Relaxed crystal structures

CuScS2 (P3m1), relaxed in r2SCAN+D4:
{"group": "P3m1", "cell": {"a": 3.72, "c": 5.974}, "sites": [["Sc", "1a", 0, 0, 0], ["S", "1b", "1/3", "2/3", 0.2249], ["Cu", "1b", "1/3", "2/3", 0.6014], ["S", "1c", "2/3", "1/3", 0.7408]]}

LuCuS2 (Pnma), relaxed in r2SCAN+D4:
{"group": "Pnma", "cell": {"a": 13.066, "b": 3.861, "c": 6.174}, "sites": [["Lu", "4c", 0.366, 0.25, 0.0007], ["Cu", "4c", 0.0465, 0.25, 0.8818], ["S", "4c", 0.0404, 0.25, 0.2585], ["S", "4c", 0.2071, 0.25, 0.7365]]}

LuCuSe2 (Pnma), relaxed in r2SCAN+D4:
{"group": "Pnma", "cell": {"a": 13.637, "b": 4.018, "c": 6.46}, "sites": [["Lu", "4c", 0.3683, 0.25, 0.0133], ["Cu", "4c", 0.0443, 0.25, 0.8784], ["Se", "4c", 0.0448, 0.25, 0.2576], ["Se", "4c", 0.2086, 0.25, 0.7442]]}

Lu2Cu2Se3S (P21/m), relaxed in r2SCAN+D4:
{"group": "P2_1/m", "cell": {"a": 13.395, "b": 3.996, "c": 6.419, "beta": 91.44}, "sites": [["Lu", "2e", 0.3637, 0.25, 0.005], ["Lu", "2e", 0.8651, 0.25, 0.4762], ["Cu", "2e", 0.0508, 0.25, 0.8769], ["Cu", "2e", 0.5436, 0.25, 0.6233], ["Se", "2e", 0.0443, 0.25, 0.2578], ["Se", "2e", 0.5458, 0.25, 0.2424], ["S", "2e", 0.2062, 0.25, 0.7419], ["Se", "2e", 0.7119, 0.25, 0.7602]]}

LiLu2CuSe4 (P21/m), relaxed in r2SCAN+D4:
{"group": "P2_1/m", "cell": {"a": 13.683, "b": 4.034, "c": 6.577, "beta": 92.29}, "sites": [["Lu", "2e", 0.3694, 0.25, -0.0041], ["Lu", "2e", 0.8637, 0.25, 0.518], ["Li", "2e", 0.0673, 0.25, 0.8944], ["Cu", "2e", 0.547, 0.25, 0.6244], ["Se", "2e", 0.0299, 0.25, 0.2637], ["Se", "2e", 0.5416, 0.25, 0.2474], ["Se", "2e", 0.2189, 0.25, 0.706], ["Se", "2e", 0.7097, 0.25, 0.783]]}

LuCuSeS (P21/m), no spin, relaxed in r2SCAN+D4:
{"group": "P2_1/m", "cell": {"a": 13.357, "b": 3.943, "c": 6.316, "beta": 92.09}, "sites": [["Lu", "2e", 0.3616, 0.25, 0.0014], ["Lu", "2e", 0.8721, 0.25, 0.4866], ["Cu", "2e", 0.0452, 0.25, 0.8888], ["Cu", "2e", 0.5457, 0.25, 0.6275], ["S", "2e", 0.0393, 0.25, 0.26], ["Se", "2e", 0.5458, 0.25, 0.2433], ["S", "2e", 0.2001, 0.25, 0.7422], ["Se", "2e", 0.7155, 0.25, 0.761]]}

LuCuSeS (P21/m), relaxed in r2SCAN+D4:
{"group": "P2_1/m", "cell": {"a": 13.362, "b": 3.94, "c": 6.314, "beta": 90.68}, "sites": [["Lu", "2e", 0.3708, 0.25, -0.0077], ["Lu", "2e", 0.8634, 0.25, 0.4814], ["Cu", "2e", 0.0539, 0.25, 0.8722], ["Cu", "2e", 0.5399, 0.25, 0.6148], ["Se", "2e", 0.0441, 0.25, 0.2559], ["S", "2e", 0.5399, 0.25, 0.2416], ["S", "2e", 0.2104, 0.25, 0.7387], ["Se", "2e", 0.7068, 0.25, 0.7632]]}

LiCuHfS3 (Cmc21), relaxed in r2SCAN:
{"group": "Cmc2_1", "cell": {"a": 3.641, "b": 12.552, "c": 9.779}, "sites": [["Hf", "4a", 0, -0.0054, 0], ["Cu", "4a", 0, 0.4693, 0.2467], ["Li", "4a", 0, 0.7248, 0.1594], ["S", "4a", 0, 0.0834, 0.2491], ["S", "4a", 0, 0.3599, 0.064], ["S", "4a", 0, 0.3736, 0.441]]}

LiCuHfS3 (Cmc21), relaxed in r2SCAN:
{"group": "Cmc2_1", "cell": {"a": 3.678, "b": 20.291, "c": 6.003}, "sites": [["Hf", "4a", 0, 0.1672, 0], ["Cu", "4a", 0, 0.3727, 0.8619], ["Li", "4a", 0, 0.0457, 0.6355], ["S", "4a", 0, 0.069, 0.2351], ["S", "4a", 0, 0.729, 0.2028], ["S", "4a", 0, 0.3784, 0.2449]]}

LiCuHfS3 (Cmc21), relaxed in r2SCAN:
{"group": "Cmc2_1", "cell": {"a": 3.716, "b": 18.147, "c": 6.27}, "sites": [["Hf", "4a", 0, 0.1609, 0], ["Li", "4a", 0, 0.3495, 0.9411], ["Cu", "4a", 0, 0.04, 0.6538], ["S", "4a", 0, 0.0761, 0.2966], ["S", "4a", 0, 0.7451, 0.1517], ["S", "4a", 0, 0.403, 0.3009]]}

LuCuZnSe3 (Cmc21), relaxed in r2SCAN:
{"group": "Cmc2_1", "cell": {"a": 4, "b": 20.851, "c": 6.522}, "sites": [["Lu", "4a", 0, 0.1714, 0], ["Cu", "4a", 0, 0.3789, 0.854], ["Zn", "4a", 0, 0.0489, 0.6242], ["Se", "4a", 0, 0.0602, 0.2476], ["Se", "4a", 0, 0.7269, 0.2165], ["Se", "4a", 0, 0.3876, 0.2382]]}

LiCuHfSe3 (Cmc21), relaxed in r2SCAN:
{"group": "Cmc2_1", "cell": {"a": 3.823, "b": 21.464, "c": 6.268}, "sites": [["Hf", "4a", 0, 0.1663, 0], ["Cu", "4a", 0, 0.372, 0.8452], ["Li", "4a", 0, 0.0483, 0.6333], ["Se", "4a", 0, 0.0671, 0.227], ["Se", "4a", 0, 0.73, 0.1966], ["Se", "4a", 0, 0.3767, 0.2357]]}

AgLu2CuSe4 (Pmn21), no spin, relaxed in r2SCAN+D4:
{"group": "Pmn2_1", "cell": {"a": 4.066, "b": 13.731, "c": 6.631}, "sites": [["Lu", "2a", 0, 0.113, 0.013], ["Lu", "2a", 0, 0.6185, 0.5061], ["Cu", "2a", 0, 0.7958, 0.9005], ["Ag", "2a", 0, 0.3204, 0.6172], ["Se", "2a", 0, 0.7954, 0.2744], ["Se", "2a", 0, 0.2866, 0.2321], ["Se", "2a", 0, 0.9564, 0.7495], ["Se", "2a", 0, 0.4802, 0.8189]]}

AgLu2CuSe4 (Pmn21), relaxed in r2SCAN+D4:
{"group": "Pmn2_1", "cell": {"a": 4.066, "b": 13.731, "c": 6.63}, "sites": [["Lu", "2a", 0, 0.1129, 0.013], ["Lu", "2a", 0, 0.6185, 0.5063], ["Cu", "2a", 0, 0.7958, 0.9007], ["Ag", "2a", 0, 0.3205, 0.6173], ["Se", "2a", 0, 0.7953, 0.2744], ["Se", "2a", 0, 0.2866, 0.2323], ["Se", "2a", 0, 0.9564, 0.7495], ["Se", "2a", 0, 0.4802, 0.8191]]}
